Relaxed crystal structures

Cu3Te2 (P4/nmm), relaxed in r2SCAN:
{"group": "P4/nmm", "origin": 2, "cell": {"a": 4.073, "c": 12.106}, "sites": [["Cu", "4f", 0.75, 0.25, 0.2507], ["Cu", "2c", 0.25, 0.25, 0.8774], ["Te", "2c", 0.25, 0.25, 0.1037], ["Te", "2c", 0.25, 0.25, 0.6161]]}

Ag3Te2 (P4/nmm), relaxed in r2SCAN:
{"group": "P4/nmm", "origin": 2, "cell": {"a": 4.319, "c": 14.059}, "sites": [["Ag", "2a", 0.75, 0.25, 0], ["Ag", "4f", 0.75, 0.25, 0.2818], ["Te", "2c", 0.25, 0.25, 0.1369], ["Te", "2c", 0.25, 0.25, 0.5947]]}

Hg3Te2 (P-3m1), relaxed in r2SCAN:
{"group": "P-3m1", "cell": {"a": 4.592, "c": 36.646}, "sites": [["Hg", "2d", "1/3", "2/3", 0.0207], ["Hg", "2c", 0, 0, 0.0608], ["Hg", "2d", "1/3", "2/3", 0.891], ["Te", "2d", "1/3", "2/3", 0.1402], ["Hg", "2d", "1/3", "2/3", 0.2189], ["Te", "2c", 0, 0, 0.2447], ["Hg", "2c", 0, 0, 0.324], ["Te", "2d", "1/3", "2/3", 0.6505], ["Hg", "2d", "1/3", "2/3", 0.5707], ["Te", "2d", "1/3", "2/3", 0.4553]]}

Hg3Te2 (P-3m1), relaxed in r2SCAN:
{"group": "P-3m1", "cell": {"a": 4.686, "c": 9.704}, "sites": [["Hg", "1a", 0, 0, 0], ["Hg", "2d", "1/3", "2/3", 0.2569], ["Te", "2d", "1/3", "2/3", 0.6823]]}

Ag3Te2 (P4/nmm), relaxed in r2SCAN:
{"group": "P4/nmm", "origin": 2, "cell": {"a": 4.327, "c": 13.012}, "sites": [["Ag", "4f", 0.75, 0.25, 0.2717], ["Ag", "2c", 0.25, 0.25, 0.8834], ["Te", "2c", 0.25, 0.25, 0.11], ["Te", "2c", 0.25, 0.25, 0.5906]]}
